Relaxed structures from a DFT study of Se on O's site at the I1 stacking fault on (0001) in ZnO (P63mc)

They can include metastable forms and reference structures, such as a clean host or a free molecule. Learned potentials proposed many of the starting structures, and made any amorphous part.

A guest at one site (O107SeZn108), relaxed in r2SCAN:
216
Lattice="9.7068 -5.6042 0 0 11.2085 0 -1.6178 0.934 23.4646" pbc="T T T"
Zn 8.092 -2.805 -0.002
Zn 1.62 2.801 -0.001
Zn 0.004 5.603 -0.002
O 4.853 -2.802 1.965
O 8.09 -2.805 1.973
O -0.001 0.001 1.97
O 3.237 0.002 1.969
O 6.469 0.001 1.959
O 1.618 2.801 1.975
O 4.852 2.799 1.969
O 8.088 2.801 1.965
O 0.003 5.604 1.973
O 3.233 5.604 1.969
O 6.471 5.604 1.962
O 1.617 8.405 1.962
Zn 4.857 -0.935 2.59
Zn 8.085 -0.932 2.581
Zn 0 1.867 2.599
Zn 3.236 1.867 2.599
Zn 6.473 1.865 2.59
Zn 1.618 4.67 2.599
Zn 4.856 4.671 2.583
Zn 8.086 4.668 2.589
Zn 0 7.476 2.59
Zn 3.235 7.475 2.589
Zn 6.467 7.469 2.59
Zn 1.618 10.271 2.583
O 4.861 -0.938 4.563
O 8.082 -0.93 4.553
O -0.002 1.867 4.578
O 3.237 1.867 4.577
O 6.478 1.863 4.563
O 1.618 4.671 4.578
O 4.86 4.673 4.554
O 8.081 4.666 4.562
O 0 7.481 4.563
O 3.235 7.48 4.562
O 6.463 7.467 4.563
O 1.618 10.266 4.554
Zn 4.853 -2.803 5.2
Zn 8.075 -2.795 5.173
Zn 3.236 -0.016 5.174
Zn 6.471 0 5.202
Zn 1.618 2.802 5.195
Zn 4.867 2.809 5.174
Zn 8.089 2.802 5.2
Zn -0.014 5.612 5.173
Zn 3.249 5.612 5.173
Zn 6.472 5.604 5.202
Zn 1.618 8.405 5.202
Zn -0.001 11.192 5.173
O 8.063 -2.786 7.144
O 3.234 -0.031 7.145
O 4.879 2.818 7.145
O -0.028 5.618 7.144
O 3.262 5.618 7.145
O 0.001 11.177 7.145
O 4.853 -2.803 7.174
O 6.467 0.002 7.176
O 1.618 2.801 7.187
O 8.089 2.802 7.174
O 6.475 5.606 7.175
O 1.618 8.401 7.175
Zn -0.044 1.842 7.707
Zn 3.279 1.842 7.708
Zn 1.617 4.72 7.707
Zn 4.855 -0.938 7.807
Zn 8.085 -0.932 7.811
Zn 6.474 1.868 7.807
Zn 4.857 4.672 7.811
Zn 8.087 4.666 7.807
Zn -0.002 7.474 7.807
Zn 3.237 7.475 7.807
Zn 6.467 7.472 7.807
Zn 1.617 10.269 7.811
O -0.061 1.832 9.676
O 3.296 1.832 9.677
O 1.618 4.74 9.676
O 1.618 -0.927 9.79
O 4.859 -0.935 9.78
O 8.096 -0.939 9.789
O 6.474 1.863 9.78
O 4.847 4.666 9.79
O 8.083 4.669 9.78
O 0.002 7.477 9.779
O 3.233 7.477 9.78
O 6.468 7.467 9.779
Zn 1.618 2.802 10.004
Zn 4.853 -2.803 10.401
Zn 8.091 -2.81 10.418
Zn -0.005 0.005 10.418
Zn 3.24 0.005 10.419
Zn 6.474 -0.002 10.418
Zn 4.851 2.794 10.419
Zn 8.089 2.802 10.401
Zn 0.007 5.605 10.418
Zn 3.228 5.605 10.418
Zn 6.468 5.602 10.418
Zn 1.618 8.409 10.418
O 4.853 -2.803 12.38
O 7.982 -2.796 12.403
O 3.283 -0.097 12.404
O 6.446 0.014 12.404
Se 1.618 2.801 12.356
O 4.96 2.808 12.404
O 8.089 2.801 12.38
O 6.496 5.618 12.404
O -0.059 5.693 12.403
O 3.295 5.693 12.404
O 1.618 8.376 12.404
O -0.048 11.112 12.404
Zn 8.118 -4.654 13.04
Zn 6.4 -1.835 13.05
Zn 4.824 0.95 13.04
Zn 8.024 0.978 13.05
Zn 6.542 3.77 13.05
Zn 1.618 6.504 13.04
Zn 4.918 6.582 13.05
Zn -0.006 9.261 13.05
Zn 3.241 9.261 13.05
Zn 1.618 0.61 13.148
Zn -0.281 3.897 13.148
Zn 3.516 3.897 13.148
O 8.091 -4.669 15.024
O 6.458 -1.863 15.029
O 4.85 0.935 15.024
O 8.077 0.942 15.029
O 6.484 3.741 15.029
O 1.617 6.534 15.024
O 4.864 6.546 15.029
O -0.002 9.326 15.029
O 3.237 9.326 15.029
O 1.617 0.87 15.1
O -0.055 3.767 15.099
O 3.29 3.767 15.1
Zn 1.617 2.802 15.574
Zn 4.853 -2.803 15.673
Zn 8.055 -2.817 15.688
Zn 3.264 -0.023 15.688
Zn 6.468 0.001 15.659
Zn 4.887 2.787 15.688
Zn 8.089 2.801 15.673
Zn -0.005 5.64 15.688
Zn 3.24 5.64 15.688
Zn 6.474 5.606 15.659
Zn 1.617 8.402 15.659
Zn -0.03 11.186 15.688
O 4.854 -2.803 17.644
O 6.472 -0.001 17.635
O 1.617 2.802 17.581
O 8.089 2.801 17.644
O 6.471 5.604 17.635
O 1.617 8.406 17.635
O 8.078 -2.808 17.656
O 3.246 -0.007 17.657
O 4.864 2.796 17.657
O -0.001 5.616 17.656
O 3.236 5.616 17.656
O -0.011 11.201 17.656
Zn 1.617 0.945 18.235
Zn 0.009 3.73 18.236
Zn 3.225 3.73 18.235
Zn 6.467 -1.863 18.274
Zn 4.859 0.93 18.279
Zn 8.082 0.934 18.274
Zn 6.475 3.741 18.272
Zn 1.617 6.544 18.279
Zn 4.86 6.539 18.274
Zn 8.084 6.535 18.279
Zn 0.002 9.334 18.274
Zn 3.233 9.333 18.272
O 8.088 -4.67 20.249
O 6.47 -1.866 20.245
O 1.617 0.938 20.218
O 4.855 0.932 20.249
O 8.087 0.933 20.245
O 0.002 3.734 20.219
O 3.232 3.734 20.218
O 6.473 3.738 20.244
O 1.617 6.538 20.249
O 4.856 6.538 20.245
O 0.001 9.338 20.245
O 3.234 9.337 20.244
Zn 4.854 -2.802 20.867
Zn 8.095 -2.798 20.859
Zn 0.006 0.003 20.857
Zn 3.228 0.002 20.854
Zn 6.471 -0.001 20.874
Zn 1.617 2.802 20.853
Zn 4.848 2.807 20.854
Zn 8.089 2.801 20.867
Zn -0.001 5.596 20.859
Zn 3.236 5.597 20.857
Zn 6.472 5.604 20.871
Zn 1.618 8.405 20.871
O 4.854 -2.801 22.839
O 8.092 -2.801 22.834
O 0.002 0.002 22.833
O 3.232 0.001 22.829
O 6.473 -0.001 22.845
O 1.617 2.802 22.828
O 4.851 2.804 22.829
O 8.088 2.8 22.839
O 0 5.6 22.834
O 3.235 5.601 22.833
O 6.473 5.604 22.842
O 1.618 8.405 22.842
Zn 3.236 -1.865 23.457
Zn -1.616 0.936 23.459
Zn 1.618 0.937 23.459
Zn 4.85 0.936 23.45
Zn 3.234 3.734 23.459
Zn 6.469 3.734 23.457
Zn 1.617 6.535 23.459
Zn 4.851 6.537 23.455
Zn -0.001 9.342 23.455

A guest at one site (O107SeZn108), relaxed in r2SCAN:
216
Lattice="9.7068 -5.6042 0 0 11.2085 0 -1.6178 0.934 23.4646" pbc="T T T"
O 6.476 -0.003 1.947
O 3.235 5.611 1.948
O -0.006 11.205 1.948
O 8.081 -2.796 1.957
O 3.236 -0.004 1.966
O 1.614 2.804 1.967
O 4.856 2.803 1.966
O 8.096 2.808 1.957
O -0.01 5.608 1.957
O 6.48 5.608 1.957
O 1.619 8.396 1.957
O 4.852 8.397 1.957
Zn 6.471 -3.736 2.595
Zn 4.865 -0.943 2.567
Zn 8.087 -0.933 2.598
Zn -0.014 1.861 2.567
Zn 3.235 1.868 2.579
Zn 6.484 1.861 2.567
Zn 1.616 4.685 2.567
Zn 4.854 4.685 2.566
Zn 8.09 4.67 2.598
Zn -0.001 7.472 2.595
Zn 3.235 7.471 2.598
Zn 1.605 10.266 2.566
O 4.878 -0.949 4.538
O -0.026 1.854 4.538
O 6.496 1.853 4.538
O 1.617 4.699 4.538
O 4.853 4.699 4.538
O 1.592 10.259 4.538
O 6.471 -3.736 4.568
O 8.088 -0.934 4.572
O 3.235 1.868 4.566
O 8.089 4.67 4.572
O 0 7.472 4.568
O 3.235 7.471 4.572
Zn 3.235 -0.044 5.1
Zn 1.579 2.824 5.1
Zn 4.891 2.824 5.1
Zn 8.085 -2.801 5.199
Zn 0.001 0.001 5.207
Zn 6.469 0.001 5.208
Zn 8.092 2.803 5.2
Zn -0.003 5.607 5.199
Zn 3.235 5.602 5.207
Zn 6.473 5.607 5.2
Zn 1.616 8.403 5.199
Zn 4.854 8.403 5.2
O 3.235 -0.062 7.066
O 1.564 2.833 7.065
O 4.906 2.833 7.066
O 8.083 -2.793 7.173
O 0.022 0.013 7.187
O 6.448 0.013 7.188
O 8.094 2.811 7.173
O -0.012 5.604 7.173
O 3.235 5.578 7.187
O 6.482 5.604 7.173
O 1.623 8.396 7.173
O 4.847 8.397 7.173
Zn 3.235 1.868 7.433
Zn 6.471 -3.736 7.793
Zn 1.638 -0.94 7.811
Zn 4.832 -0.94 7.811
Zn 8.073 -0.925 7.802
Zn 0.005 1.888 7.811
Zn 6.465 1.888 7.811
Zn 1.602 4.655 7.811
Zn 4.868 4.655 7.811
Zn 8.104 4.679 7.802
Zn -0.001 7.472 7.793
Zn 3.235 7.454 7.802
O 6.471 -3.736 9.769
O 4.886 -1.037 9.792
O 8.051 -0.912 9.782
O -0.106 1.891 9.792
Se 3.235 1.868 9.784
O 6.577 1.891 9.792
O 8.126 4.692 9.782
O 1.545 4.75 9.792
O 4.926 4.75 9.792
O 3.235 7.428 9.782
O 0 7.472 9.769
O 1.584 10.171 9.792
Zn 8.014 -2.757 10.434
Zn 0.042 0.024 10.407
Zn 6.428 0.024 10.407
Zn 8.164 2.847 10.434
Zn -0.077 5.646 10.434
Zn 3.235 5.555 10.407
Zn 6.548 5.646 10.434
Zn 1.619 8.319 10.434
Zn 4.851 8.319 10.434
Zn 3.235 -0.328 10.565
Zn 1.333 2.966 10.564
Zn 5.137 2.966 10.565
O 8.063 -2.782 12.418
O 0.018 0.011 12.398
O 6.452 0.011 12.398
O 8.114 2.822 12.419
O -0.031 5.615 12.418
O 3.235 5.582 12.398
O 6.501 5.616 12.418
O 1.622 8.374 12.418
O 4.848 8.374 12.419
O 3.235 -0.076 12.518
O 1.552 2.839 12.518
O 4.918 2.84 12.519
Zn 8.116 -4.65 13.041
Zn 6.439 -1.855 13.041
Zn 1.628 0.94 13.05
Zn 4.841 0.94 13.05
Zn 8.061 0.954 13.041
Zn 3.235 3.723 13.05
Zn 1.613 6.504 13.041
Zn 4.857 6.503 13.041
Zn 0.031 9.354 13.041
Zn -0.07 3.776 13.114
Zn 6.54 3.776 13.114
Zn 3.235 9.26 13.114
O 8.096 -4.664 15.019
O 6.462 -1.865 15.019
O 1.618 0.935 15.03
O 4.851 0.935 15.03
O 8.081 0.94 15.019
O 3.235 3.734 15.03
O 1.615 6.528 15.019
O 4.855 6.528 15.019
O 0.009 9.343 15.019
O -0.02 3.747 15.072
O 6.49 3.748 15.072
O 3.235 9.317 15.072
Zn 3.235 -0.005 15.647
Zn 1.613 2.804 15.648
Zn 4.856 2.804 15.647
Zn 8.07 -2.804 15.666
Zn 0.003 0.002 15.653
Zn 6.467 0.002 15.653
Zn 8.107 2.801 15.665
Zn -0.009 5.621 15.666
Zn 3.235 5.6 15.653
Zn 6.479 5.621 15.666
Zn 1.607 8.39 15.666
Zn 4.863 8.39 15.665
O 8.084 -2.803 17.637
O -0.001 0 17.627
O 3.235 -0.001 17.626
O 6.471 0 17.627
O 1.616 2.803 17.627
O 4.853 2.803 17.626
O 8.094 2.801 17.635
O -0.002 5.609 17.637
O 3.235 5.604 17.627
O 6.474 5.61 17.637
O 1.614 8.401 17.637
O 4.857 8.402 17.635
Zn 3.235 -1.869 18.246
Zn 4.851 0.935 18.248
Zn 6.471 3.736 18.246
Zn 8.093 -4.67 18.262
Zn 6.469 -1.866 18.259
Zn 1.619 0.935 18.25
Zn 8.085 0.934 18.259
Zn -0.001 3.736 18.25
Zn 3.235 3.734 18.25
Zn 1.619 6.534 18.262
Zn 4.851 6.535 18.259
Zn 0.002 9.344 18.259
O 8.091 -4.67 20.234
O 3.236 -1.868 20.222
O 6.471 -1.868 20.231
O 1.618 0.935 20.226
O 4.852 0.935 20.224
O 8.088 0.934 20.231
O 0 3.736 20.227
O 3.234 3.735 20.226
O 6.471 3.735 20.222
O 1.618 6.536 20.234
O 4.851 6.537 20.231
O 0 9.342 20.231
Zn 3.235 -0.001 20.849
Zn 6.469 0.001 20.849
Zn 4.853 2.803 20.849
Zn 8.088 2.803 20.85
Zn 6.471 5.602 20.847
Zn 1.619 8.407 20.847
Zn 4.851 8.406 20.85
Zn 8.089 -2.8 20.854
Zn 0.003 0.001 20.856
Zn 1.617 2.802 20.853
Zn -0.002 5.602 20.854
Zn 3.236 5.6 20.856
O 4.853 -2.802 22.823
O 8.088 -2.8 22.829
O 0.002 -0.001 22.83
O 3.234 -0.002 22.824
O 6.472 -0.001 22.82
O 1.618 2.802 22.83
O 4.854 2.804 22.824
O 8.088 2.802 22.823
O -0.003 5.603 22.829
O 3.237 5.603 22.83
O 6.47 5.603 22.819
O 1.618 8.408 22.819
Zn 6.467 -1.866 23.449
Zn 4.855 0.933 23.44
Zn 8.085 0.936 23.449
Zn 6.474 3.738 23.449
Zn 1.617 6.542 23.441
Zn 4.857 6.54 23.449
Zn 8.085 6.536 23.441
Zn 0 9.336 23.449
Zn 3.235 9.337 23.449
Zn 1.619 0.933 23.453
Zn -0.001 3.736 23.454
Zn 3.237 3.735 23.453

A guest at one site (O107SeZn108), relaxed in r2SCAN:
216
Lattice="9.7068 -5.6042 0 0 11.2085 0 -1.6178 0.934 23.4646" pbc="T T T"
Zn 8.09 -2.803 0.014
Zn 1.625 2.8 0.001
Zn 8.089 2.802 0.014
Zn 0.001 5.604 0.009
Zn 3.236 5.604 0.014
Zn 6.472 5.604 0.009
Zn 0.005 11.203 0.001
O 4.855 -2.8 1.971
O 8.09 -2.803 1.984
O 3.237 -0.001 1.97
O 6.47 -0.002 1.971
O 1.62 2.802 1.977
O 4.852 2.801 1.971
O 8.09 2.802 1.984
O 0.001 5.604 1.98
O 3.235 5.603 1.984
O 6.472 5.603 1.98
O 1.618 8.408 1.971
O 0.001 11.206 1.976
Zn 1.62 -0.935 2.599
Zn 4.854 -0.934 2.6
Zn 8.088 -0.932 2.6
Zn 0.002 1.867 2.6
Zn 3.237 1.866 2.599
Zn 6.469 1.866 2.595
Zn 1.618 4.669 2.605
Zn 4.854 4.667 2.6
Zn 8.09 4.671 2.605
Zn 0.003 7.473 2.6
Zn 3.236 7.475 2.595
Zn 6.469 7.472 2.6
O 6.471 -3.737 4.571
O 4.858 -0.936 4.574
O 8.09 -0.934 4.571
O 0 1.868 4.575
O 3.238 1.868 4.574
O 6.47 1.866 4.568
O 1.618 4.674 4.579
O 4.853 4.669 4.571
O 8.086 4.668 4.579
O 0.001 7.473 4.571
O 3.237 7.474 4.568
O 1.619 10.272 4.574
Zn 8.085 -2.8 5.196
Zn 3.239 -0.002 5.192
Zn 6.476 0.002 5.198
Zn 1.619 2.804 5.192
Zn 4.859 2.804 5.197
Zn 8.088 2.796 5.196
Zn -0.004 5.607 5.199
Zn 3.24 5.608 5.196
Zn 6.467 5.606 5.199
Zn 1.619 8.401 5.197
Zn 4.854 8.402 5.198
Zn -0.001 11.207 5.192
O 8.08 -2.797 7.169
O 3.242 -0.004 7.167
O 6.482 0.004 7.17
O 1.619 2.809 7.168
O 4.863 2.807 7.17
O 8.087 2.79 7.169
O -0.009 5.611 7.171
O 3.245 5.611 7.169
O 6.461 5.608 7.171
O 1.619 8.395 7.17
O 4.855 8.395 7.17
O -0.005 11.204 7.168
Zn 6.473 -3.738 7.813
Zn 4.87 -0.944 7.772
Zn 8.092 -0.935 7.813
Zn -0.007 1.872 7.772
Zn 3.243 1.872 7.772
Zn 6.471 1.866 7.813
Zn 1.619 4.688 7.771
Zn 4.851 4.67 7.813
Zn 8.074 4.66 7.771
Zn -0.001 7.474 7.813
Zn 3.237 7.474 7.813
Zn 1.619 10.266 7.772
O 4.892 -0.956 9.741
O -0.003 1.87 9.745
O 3.24 1.87 9.745
O 8.052 4.648 9.74
O 1.618 4.714 9.74
O 1.619 10.27 9.746
O 8.102 -0.94 9.788
O 6.461 1.86 9.788
O 4.841 4.664 9.788
O -0.001 7.486 9.788
O 3.238 7.486 9.788
O 6.483 7.464 9.788
Zn 3.27 -0.02 10.305
Zn 1.618 2.841 10.304
Zn -0.034 11.188 10.304
Zn 4.866 -2.805 10.416
Zn 8.1 -2.809 10.424
Zn 6.48 -0.009 10.416
Zn 4.843 2.796 10.424
Zn 8.078 2.8 10.416
Zn 0.004 5.615 10.415
Zn 3.232 5.615 10.416
Zn 6.464 5.595 10.415
Zn 1.618 8.418 10.424
O 3.288 -0.03 12.276
O 1.618 2.862 12.275
O -0.052 11.178 12.275
O 4.869 -2.801 12.395
O 8.113 -2.816 12.409
O 6.477 -0.014 12.395
O 4.831 2.788 12.409
O 8.074 2.804 12.394
O 0.009 5.616 12.394
O 3.227 5.616 12.394
O 6.466 5.59 12.394
O 1.618 8.433 12.409
Zn 1.618 0.934 12.643
Zn 3.252 -1.853 13.028
Zn 6.491 -1.88 13.031
Zn 4.848 0.912 13.028
Zn 8.089 0.934 13.011
Zn 0.022 3.742 13.027
Zn 3.214 3.741 13.027
Zn 6.452 3.725 13.031
Zn 4.854 6.538 13.011
Zn 8.095 6.516 13.027
Zn 1.618 6.56 13.031
Zn -0.015 9.356 13.027
O 6.506 -1.889 15.013
Se 1.618 0.934 14.987
O 4.958 0.915 15.009
O 8.089 0.934 14.986
O 6.436 3.716 15.013
O -0.036 3.836 15.009
O 3.272 3.836 15.009
O 4.853 6.538 14.986
O 7.984 6.519 15.009
O 1.618 6.578 15.013
O -0.068 9.259 15.009
O 3.304 9.259 15.009
Zn 8.131 -2.827 15.635
Zn 4.812 2.778 15.635
Zn 1.618 8.454 15.635
Zn 6.545 -0.039 15.654
Zn 8.019 2.758 15.654
Zn 6.398 5.565 15.654
Zn -0.003 5.686 15.654
Zn 3.239 5.686 15.654
Zn 4.923 8.362 15.654
Zn 3.518 -0.163 15.774
Zn 1.618 3.128 15.773
Zn -0.282 11.045 15.773
O 8.095 -2.806 17.622
O 6.485 -0.007 17.633
O 4.848 2.798 17.622
O 8.078 2.793 17.633
O -0.001 5.618 17.633
O 3.237 5.618 17.633
O 6.459 5.598 17.633
O 1.618 8.413 17.622
O 4.866 8.398 17.633
O 3.291 -0.032 17.72
O 1.618 2.865 17.72
O -0.054 11.177 17.72
Zn 1.618 0.934 18.193
Zn 6.478 -1.872 18.261
Zn 4.891 0.95 18.297
Zn 8.09 0.934 18.277
Zn 6.465 3.732 18.261
Zn -0.032 3.76 18.297
Zn 3.269 3.76 18.297
Zn 1.618 6.545 18.261
Zn 4.854 6.538 18.277
Zn 8.052 6.554 18.297
Zn -0.004 9.3 18.297
Zn 3.241 9.3 18.297
O 6.473 -1.869 20.237
O 1.618 0.934 20.197
O 8.09 0.934 20.248
O 6.471 3.735 20.237
O 1.618 6.539 20.237
O 4.854 6.538 20.248
O 8.077 -4.664 20.264
O 4.866 0.94 20.264
O -0.011 3.743 20.264
O 3.247 3.743 20.264
O -0.001 9.327 20.264
O 3.237 9.326 20.264
Zn 0.008 0.004 20.844
Zn 3.228 0.004 20.842
Zn 1.618 2.793 20.844
Zn 4.863 -2.804 20.878
Zn 8.084 -2.799 20.888
Zn 6.477 -0.007 20.878
Zn 4.86 2.805 20.886
Zn 8.081 2.8 20.878
Zn 0.004 5.612 20.879
Zn 3.233 5.612 20.878
Zn 6.466 5.597 20.879
Zn 1.618 8.399 20.886
O 4.858 -2.803 22.849
O 0.002 0.002 22.826
O 3.234 0.001 22.824
O 6.474 -0.003 22.849
O 1.618 2.799 22.826
O 8.086 2.801 22.849
O 0.002 5.606 22.85
O 3.235 5.607 22.849
O 6.471 5.602 22.85
O 8.089 -2.802 22.857
O 4.856 2.803 22.855
O 1.618 8.404 22.855
Zn 3.238 -1.862 23.461
Zn 1.619 0.934 23.458
Zn 4.849 0.929 23.461
Zn 3.23 3.734 23.461
Zn -0.001 9.346 23.461

A guest at one site (O107SeZn108), relaxed in r2SCAN:
216
Lattice="9.7068 -5.6042 0 0 11.2085 0 -1.6178 0.934 23.4646" pbc="T T T"
O 8.061 -2.787 1.93
O 3.236 -0.032 1.93
O 4.881 2.818 1.93
O -0.027 5.62 1.93
O 3.263 5.62 1.93
O 0 11.176 1.93
O 4.853 -2.802 1.963
O 6.471 0 1.965
O 1.618 2.802 1.961
O 8.089 2.802 1.963
O 6.472 5.604 1.965
O 1.618 8.406 1.965
Zn -0.042 1.844 2.486
Zn 3.277 1.844 2.487
Zn 1.618 4.718 2.486
Zn 1.618 -0.934 2.601
Zn 4.856 -0.937 2.595
Zn 8.089 -0.934 2.601
Zn 6.475 1.867 2.595
Zn 4.853 4.67 2.601
Zn 8.086 4.667 2.595
Zn -0.001 7.476 2.595
Zn 3.236 7.476 2.595
Zn 6.468 7.471 2.595
O -0.057 1.835 4.451
O 3.293 1.835 4.452
O 1.618 4.736 4.452
O 1.618 -0.911 4.58
O 4.865 -0.933 4.569
O 8.109 -0.946 4.58
O 6.477 1.858 4.569
O 4.834 4.659 4.58
O 8.077 4.671 4.569
O 0.007 7.482 4.569
O 3.229 7.482 4.569
O 6.466 7.462 4.569
Zn 1.618 2.802 4.794
Zn 4.854 -2.802 5.187
Zn 8.095 -2.821 5.203
Zn -0.013 0.015 5.203
Zn 3.249 0.015 5.203
Zn 6.487 -0.009 5.203
Zn 4.847 2.783 5.203
Zn 8.089 2.802 5.187
Zn 0.02 5.608 5.203
Zn 3.216 5.608 5.203
Zn 6.456 5.596 5.203
Zn 1.618 8.424 5.203
Se 1.618 2.802 7.144
O 4.853 -2.802 7.162
O 7.984 -2.819 7.184
O 3.303 -0.082 7.184
O 6.505 -0.02 7.185
O 4.958 2.785 7.184
O 8.089 2.802 7.162
O 6.438 5.585 7.185
O -0.038 5.704 7.184
O 3.273 5.703 7.184
O 1.618 8.445 7.185
O -0.067 11.126 7.184
Zn 4.923 -0.978 7.829
Zn 8.129 -0.957 7.811
Zn 1.618 -0.888 7.811
Zn 6.543 1.83 7.829
Zn 4.814 4.647 7.811
Zn 8.02 4.626 7.829
Zn 6.399 7.434 7.829
Zn -0.003 7.554 7.829
Zn 3.239 7.554 7.829
Zn -0.278 1.707 7.943
Zn 3.513 1.707 7.943
Zn 1.618 4.991 7.943
O 1.618 -0.927 9.798
O 4.865 -0.942 9.808
O 8.095 -0.938 9.798
O 6.485 1.862 9.808
O 4.847 4.667 9.798
O 8.077 4.662 9.808
O -0.001 7.487 9.808
O 3.237 7.487 9.808
O 6.458 7.466 9.808
O -0.053 1.837 9.889
O 3.289 1.837 9.889
O 1.618 4.732 9.888
Zn 6.478 -0.004 10.436
Zn 1.618 2.802 10.368
Zn 6.465 5.601 10.436
Zn 1.618 8.414 10.436
Zn 4.854 -2.802 10.454
Zn 8.054 -2.788 10.471
Zn 3.241 -0.038 10.471
Zn 4.889 2.816 10.471
Zn 8.089 2.802 10.454
Zn -0.03 5.628 10.472
Zn 3.266 5.628 10.471
Zn -0.005 11.171 10.471
O 4.854 -2.802 12.43
O 8.078 -2.794 12.444
O 3.235 -0.014 12.444
O 6.467 0.003 12.417
O 1.618 2.802 12.38
O 4.865 2.81 12.444
O 8.089 2.802 12.43
O -0.012 5.61 12.444
O 3.248 5.611 12.444
O 6.476 5.607 12.417
O 1.618 8.401 12.417
O 0.001 11.195 12.444
Zn 8.093 -4.668 13.05
Zn 1.618 0.947 13.036
Zn 4.851 0.936 13.05
Zn 0.011 3.73 13.037
Zn 3.225 3.73 13.036
Zn 6.463 -1.858 13.063
Zn 8.076 0.936 13.063
Zn 6.48 3.747 13.062
Zn 1.618 6.534 13.05
Zn 4.867 6.541 13.063
Zn 0.005 9.328 13.063
Zn 3.231 9.328 13.062
O 8.09 -4.669 15.024
O 6.469 -1.865 15.034
O 1.617 0.938 15.014
O 4.853 0.934 15.025
O 8.085 0.934 15.034
O 0.003 3.734 15.015
O 3.232 3.734 15.014
O 6.474 3.74 15.032
O 1.617 6.536 15.025
O 4.857 6.539 15.034
O 0.002 9.337 15.034
O 3.234 9.336 15.032
Zn 8.092 -2.8 15.646
Zn 0.003 0.002 15.644
Zn 3.232 0.001 15.641
Zn 1.617 2.802 15.649
Zn 4.85 2.805 15.641
Zn -0.001 5.6 15.646
Zn 3.235 5.6 15.644
Zn 4.854 -2.802 15.656
Zn 6.467 0.002 15.658
Zn 8.089 2.802 15.655
Zn 6.476 5.607 15.655
Zn 1.618 8.4 15.655
O 4.854 -2.801 17.627
O 8.091 -2.801 17.621
O 0.001 0.002 17.619
O 3.233 0.001 17.616
O 6.471 0 17.63
O 1.617 2.803 17.622
O 4.852 2.804 17.616
O 8.088 2.801 17.627
O 0 5.602 17.621
O 3.235 5.602 17.619
O 6.474 5.605 17.626
O 1.619 8.404 17.626
Zn 8.091 -4.668 18.247
Zn 3.235 -1.866 18.244
Zn 6.473 -1.87 18.249
Zn 1.619 0.934 18.246
Zn 4.85 0.936 18.239
Zn 8.092 0.933 18.249
Zn 3.236 3.735 18.246
Zn 6.469 3.735 18.244
Zn 1.617 6.536 18.247
Zn 4.853 6.537 18.241
Zn 0 9.342 18.241
Zn 0 3.736 18.251
O 8.088 -4.669 20.221
O 3.235 -1.867 20.216
O 6.471 -1.871 20.223
O 1.62 0.935 20.22
O 4.851 0.935 20.211
O 8.091 0.935 20.223
O 0 3.736 20.227
O 3.236 3.734 20.22
O 6.47 3.736 20.216
O 1.616 6.539 20.222
O 4.854 6.539 20.213
O 0 9.339 20.213
Zn 8.088 -2.803 20.849
Zn 3.239 -0.002 20.843
Zn 6.467 0.002 20.833
Zn 1.619 2.801 20.847
Zn 4.857 2.799 20.843
Zn 8.089 2.807 20.842
Zn 0 5.605 20.849
Zn 3.239 5.605 20.834
Zn 6.467 5.602 20.842
Zn 1.617 8.41 20.842
Zn 4.849 8.403 20.842
Zn 0 11.205 20.834
O 8.086 -2.804 22.827
O 3.245 -0.004 22.815
O 6.464 0.004 22.804
O 1.621 2.8 22.826
O 4.862 2.796 22.815
O 8.09 2.813 22.815
O 0 5.608 22.827
O 3.242 5.608 22.805
O 6.462 5.6 22.814
O 1.617 8.416 22.814
O 4.845 8.4 22.815
O 0 11.201 22.805
Zn 6.456 -1.861 23.423
Zn 1.619 0.918 23.424
Zn 8.075 0.943 23.423
Zn 0 3.736 23.437
Zn 3.25 3.743 23.424
Zn 1.631 6.548 23.424
Zn 8.088 6.522 23.424
Zn 3.236 -1.868 23.454
Zn 4.854 0.934 23.456
Zn 6.471 3.736 23.454
Zn 4.853 6.538 23.456
Zn 0 9.341 23.456
